Relaxed point defects in Zr5ZnSb2 (I4/mcm)

Each is one defect in a periodic cell, named by the atoms that it adds and removes. Nearby atoms may have rearranged, and its site needn't be the most stable one. Unless it was free, the lattice is the bulk crystal's, which may come from another functional.

One Zr vacancy (Sb12Zn6Zr29, net moment 0.6 μB), relaxed in r2SCAN:
47
Lattice="0 11.1054 0 5.5527 -5.5527 8.3207 22.2108 0 16.6415" pbc="T T T"
Sb 1.775 3.778 2.655
Zr 2.373 0.857 2.784
Zr 3.21 6.413 2.799
Zr 5.553 0 4.197
Zn 5.553 5.553 4.163
Sb 3.756 1.796 5.593
Zr 6.415 3.162 5.561
Zr 4.691 7.944 5.561
Sb 7.349 9.309 5.593
Zn 5.553 5.553 6.932
Zr 5.553 0 7.083
Zr 6.413 -3.21 8.296
Zr 8.762 -0.861 8.296
Zr 10.249 2.373 8.31
Zr 7.925 4.696 8.31
Sb 9.304 7.354 8.311
Sb 7.328 1.775 8.439
Zn 11.105 0 9.708
Zr 11.105 5.553 9.708
Zr 10.249 -2.373 11.105
Zr 13.449 -0.861 11.119
Zr 11.962 2.373 11.105
Sb 9.304 3.751 11.104
Zr 14.286 4.696 11.105
Sb 12.907 7.354 11.104
Zn 16.658 5.553 12.483
Sb 14.862 -1.796 13.822
Zr 13.497 0.862 13.854
Zr 15.796 3.162 13.854
Zr 14.267 6.415 13.882
Zr 17.52 7.944 13.854
Zr 16.658 0 15.218
Zn 16.658 5.553 15.252
Sb 18.459 -1.801 16.632
Zr 19.838 0.857 16.631
Zr 17.515 3.18 16.631
Zr 19.001 6.413 16.617
Zr 21.35 8.762 16.617
Sb 20.436 3.778 16.76
Zn 22.211 0 18.028
Sb 20.436 -3.778 19.297
Zr 23.071 -2.343 19.44
Zr 21.35 2.343 19.44
Zr 22.211 5.553 20.653
Sb 24.007 -3.756 22.143
Zr 24.602 -0.862 22.202
Zr 25.372 4.691 22.175

One Zn vacancy (Sb12Zn5Zr30), relaxed in r2SCAN:
47
Lattice="0 11.1054 0 5.5527 -5.5527 8.3207 22.2108 0 16.6415" pbc="T T T"
Zr 2.358 0.826 2.753
Zr 3.167 6.404 2.778
Zn 5.553 5.553 4.161
Sb 3.737 1.814 5.547
Sb 7.368 9.291 5.547
Zr 6.398 3.169 5.569
Zr 4.707 7.936 5.569
Zr 5.553 0 6.935
Zn 5.553 5.553 6.892
Zr 6.38 -3.194 8.341
Zr 8.72 -0.851 8.317
Sb 7.374 1.811 8.323
Zr 10.253 2.385 8.317
Zr 7.911 4.726 8.341
Sb 9.295 7.375 8.322
Zn 11.105 0 9.708
Zr 11.105 5.553 9.708
Zr 10.253 -2.385 11.098
Zr 13.491 -0.851 11.098
Zr 11.958 2.385 11.098
Sb 9.295 3.73 11.093
Zr 14.3 4.726 11.074
Sb 12.916 7.375 11.093
Zr 11.105 5.553 12.48
Zn 16.658 5.553 12.523
Zr 15.812 3.169 13.846
Zr 14.275 6.4 13.846
Zr 17.504 7.936 13.846
Sb 14.843 -1.814 13.868
Zr 13.489 0.847 13.89
Sb 18.473 1.814 13.868
Zr 16.658 0 15.256
Zn 16.658 5.553 15.254
Sb 18.468 -1.823 16.643
Zr 17.51 3.168 16.637
Sb 20.389 3.741 16.644
Zr 19.043 6.404 16.637
Zr 19.852 0.826 16.662
Zr 21.383 8.747 16.662
Zr 22.211 5.553 18.028
Sb 20.389 -3.741 19.413
Zr 23.038 -2.359 19.395
Zr 21.383 2.359 19.395
Sb 24.032 3.741 19.413
Zr 22.211 5.553 20.801
Zr 24.594 -0.847 22.167
Zr 25.38 4.706 22.211

One Sb vacancy (Sb11Zn6Zr30, net moment 2.3 μB), relaxed in r2SCAN:
47
Lattice="0 11.1054 0 5.5527 -5.5527 8.3207 22.2108 0 16.6415" pbc="T T T"
Zr 2.381 0.829 2.765
Zr 3.182 6.371 2.791
Zr 5.547 -0.006 4.188
Zn 5.553 5.553 4.16
Sb 3.719 1.812 5.546
Zr 6.371 3.182 5.53
Sb 7.365 9.272 5.546
Zr 4.703 7.941 5.556
Zn 5.549 5.563 6.941
Zr 5.717 0.164 6.969
Zr 6.413 -3.16 8.321
Zr 8.741 -0.862 8.321
Zr 10.129 2.31 8.321
Zr 7.862 4.577 8.321
Sb 9.279 7.321 8.321
Zn 11.115 -0.004 9.7
Zr 11.093 5.54 9.714
Zr 10.253 -2.396 11.083
Zr 13.493 -0.85 11.086
Zr 11.935 2.381 11.086
Sb 9.264 3.711 11.056
Zr 14.262 4.701 11.083
Sb 12.913 7.361 11.072
Zn 16.658 5.553 12.481
Sb 14.816 -1.842 13.906
Zr 13.487 0.829 13.876
Sb 18.466 1.808 13.89
Zr 15.806 3.156 13.879
Zr 14.287 6.371 13.851
Zr 17.487 7.934 13.876
Zr 16.646 -0.012 15.248
Zn 16.668 5.549 15.262
Sb 18.426 -1.826 16.641
Zr 19.836 0.883 16.641
Zr 17.541 3.178 16.641
Sb 20.482 3.824 16.641
Zr 19.05 6.413 16.641
Zr 21.349 8.741 16.641
Zn 22.207 0.01 18.021
Zr 22.375 5.717 17.993
Sb 20.377 -3.741 19.417
Zr 23.029 -2.371 19.432
Zr 21.361 2.388 19.406
Sb 24.023 3.719 19.417
Zr 22.205 5.547 20.774
Zr 24.599 -0.85 22.197
Zr 25.367 4.701 22.199
